Relaxed structures from a DFT study of SiH2I adsorbed on Cu(111)

They can include metastable forms and reference structures, such as a clean host or a free molecule. Learned potentials proposed many of the starting structures, and made any amorphous part.

A slab (Cu64H2ISi), relaxed in rev-vdW-DF2 with the first 32 atoms held:
68
Lattice="10.2041 0 0 -5.102 8.837 0 0 0 22.5" pbc="T T F"
Cu 1.276 0.736 6
Cu 3.826 0.736 6
Cu 6.378 0.736 6
Cu 8.929 0.736 6
Cu 0 2.946 6
Cu 2.551 2.946 6
Cu 5.102 2.946 6
Cu 7.653 2.946 6
Cu -1.276 5.155 6
Cu 1.275 5.155 6
Cu 3.826 5.155 6
Cu 6.378 5.155 6
Cu -2.551 7.364 6
Cu 0 7.364 6
Cu 2.551 7.364 6
Cu 5.102 7.364 6
Cu 0 0 8.083
Cu 2.551 0 8.083
Cu 5.102 0 8.083
Cu 7.653 0 8.083
Cu -1.276 2.209 8.083
Cu 1.275 2.209 8.083
Cu 3.826 2.209 8.083
Cu 6.378 2.209 8.083
Cu -2.551 4.418 8.083
Cu 0 4.418 8.083
Cu 2.551 4.418 8.083
Cu 5.102 4.418 8.083
Cu -3.827 6.628 8.083
Cu -1.276 6.628 8.083
Cu 1.276 6.628 8.083
Cu 3.826 6.628 8.083
Cu -0.029 1.492 10.148
Cu 1.255 3.702 10.15
Cu 3.807 3.693 10.129
Cu -2.578 5.91 10.143
Cu -0.022 5.904 10.145
Cu 2.523 5.899 10.15
Cu -3.857 8.118 10.146
Cu -1.305 8.114 10.143
Cu 3.796 8.117 10.148
Cu 2.52 1.507 10.158
Cu 5.075 1.497 10.166
Cu 7.619 1.493 10.166
Cu -1.317 3.696 10.163
Cu 6.343 3.693 10.167
Cu 5.058 5.901 10.158
Cu 1.243 8.13 10.163
Cu 3.763 0.731 12.182
Cu 6.343 0.725 12.248
Cu 8.915 0.744 12.205
Cu 1.233 0.758 12.213
Cu -0.029 2.968 12.21
Cu 2.495 2.986 12.243
Cu 5.046 2.978 12.243
Cu 7.646 2.981 12.248
Cu -1.311 5.188 12.208
Cu 1.222 5.186 12.242
Cu 3.764 5.184 12.242
Cu 6.35 5.213 12.182
Cu -2.596 7.39 12.213
Cu -0.046 7.378 12.208
Cu 2.517 7.378 12.21
Cu 5.062 7.39 12.213
Si 3.79 3.697 14.169
I 6.298 2.258 14.602
H 3.089 2.741 15.089
H 4.261 4.791 15.082

A slab (Cu64H2ISi), relaxed in rev-vdW-DF2 with the first 32 atoms held:
68
Lattice="10.2041 0 0 -5.102 8.837 0 0 0 22.5" pbc="T T F"
Cu 1.276 0.736 6
Cu 3.826 0.736 6
Cu 6.378 0.736 6
Cu 8.929 0.736 6
Cu 0 2.946 6
Cu 2.551 2.946 6
Cu 5.102 2.946 6
Cu 7.653 2.946 6
Cu -1.276 5.155 6
Cu 1.275 5.155 6
Cu 3.826 5.155 6
Cu 6.378 5.155 6
Cu -2.551 7.364 6
Cu 0 7.364 6
Cu 2.551 7.364 6
Cu 5.102 7.364 6
Cu 0 0 8.083
Cu 2.551 0 8.083
Cu 5.102 0 8.083
Cu 7.653 0 8.083
Cu -1.276 2.209 8.083
Cu 1.275 2.209 8.083
Cu 3.826 2.209 8.083
Cu 6.378 2.209 8.083
Cu -2.551 4.418 8.083
Cu 0 4.418 8.083
Cu 2.551 4.418 8.083
Cu 5.102 4.418 8.083
Cu -3.827 6.628 8.083
Cu -1.276 6.628 8.083
Cu 1.276 6.628 8.083
Cu 3.826 6.628 8.083
Cu -0.038 1.486 10.15
Cu 2.522 1.494 10.141
Cu 5.067 1.494 10.141
Cu -1.306 3.705 10.131
Cu 3.792 3.703 10.139
Cu -1.307 8.119 10.149
Cu 7.626 1.488 10.152
Cu 1.227 3.693 10.16
Cu 6.358 3.691 10.157
Cu -2.58 5.904 10.152
Cu -0.033 5.907 10.154
Cu 2.521 5.918 10.157
Cu 5.064 5.915 10.159
Cu -3.871 8.111 10.161
Cu 1.254 8.108 10.163
Cu 3.791 8.13 10.176
Cu 1.265 0.767 12.178
Cu 3.786 0.762 12.215
Cu 6.306 0.767 12.179
Cu 8.887 0.782 12.243
Cu -0.053 2.994 12.242
Cu 2.511 2.968 12.205
Cu 5.059 2.97 12.205
Cu 7.619 2.994 12.248
Cu -1.315 5.19 12.23
Cu 1.228 5.174 12.205
Cu 3.781 5.154 12.198
Cu 6.343 5.172 12.214
Cu -2.579 7.385 12.211
Cu -0.052 7.389 12.215
Cu 2.486 7.366 12.249
Cu 5.086 7.37 12.244
Si 8.899 2.194 14.169
I 3.788 8.139 14.604
H 7.719 2.346 15.084
H -0.124 2.368 15.079

A slab (Cu64H2ISi), relaxed in rev-vdW-DF2 with the first 32 atoms held:
68
Lattice="10.2041 0 0 -5.102 8.837 0 0 0 22.5" pbc="T T F"
Cu 1.276 0.736 6
Cu 3.826 0.736 6
Cu 6.378 0.736 6
Cu 8.929 0.736 6
Cu 0 2.946 6
Cu 2.551 2.946 6
Cu 5.102 2.946 6
Cu 7.653 2.946 6
Cu -1.276 5.155 6
Cu 1.275 5.155 6
Cu 3.826 5.155 6
Cu 6.378 5.155 6
Cu -2.551 7.364 6
Cu 0 7.364 6
Cu 2.551 7.364 6
Cu 5.102 7.364 6
Cu 0 0 8.083
Cu 2.551 0 8.083
Cu 5.102 0 8.083
Cu 7.653 0 8.083
Cu -1.276 2.209 8.083
Cu 1.275 2.209 8.083
Cu 3.826 2.209 8.083
Cu 6.378 2.209 8.083
Cu -2.551 4.418 8.083
Cu 0 4.418 8.083
Cu 2.551 4.418 8.083
Cu 5.102 4.418 8.083
Cu -3.827 6.628 8.083
Cu -1.276 6.628 8.083
Cu 1.276 6.628 8.083
Cu 3.826 6.628 8.083
Cu 1.24 3.704 10.133
Cu -2.582 5.911 10.143
Cu -0.035 5.907 10.135
Cu 2.512 5.909 10.137
Cu 5.065 5.906 10.141
Cu 1.235 8.125 10.146
Cu 3.785 8.117 10.145
Cu -0.038 1.489 10.152
Cu 2.518 1.488 10.152
Cu 5.067 1.503 10.158
Cu 7.62 1.5 10.152
Cu -1.32 3.695 10.16
Cu 3.8 3.691 10.165
Cu 6.342 3.683 10.195
Cu -3.863 8.116 10.151
Cu -1.304 8.122 10.15
Cu 3.763 0.737 12.203
Cu 6.327 0.71 12.205
Cu 8.9 0.736 12.202
Cu 1.23 0.752 12.216
Cu -0.016 2.968 12.196
Cu 2.474 2.967 12.2
Cu -1.31 5.196 12.197
Cu 1.226 5.181 12.205
Cu 3.764 5.2 12.196
Cu 6.333 5.21 12.183
Cu -2.599 7.386 12.211
Cu -0.053 7.37 12.201
Cu 2.506 7.376 12.203
Cu 5.056 7.386 12.213
Cu 4.98 2.998 12.289
Cu 7.682 2.993 12.273
Si 6.347 2.052 14.055
H 5.154 3.074 14.12
H 7.544 3.084 14.077
I 6.383 0.994 16.29
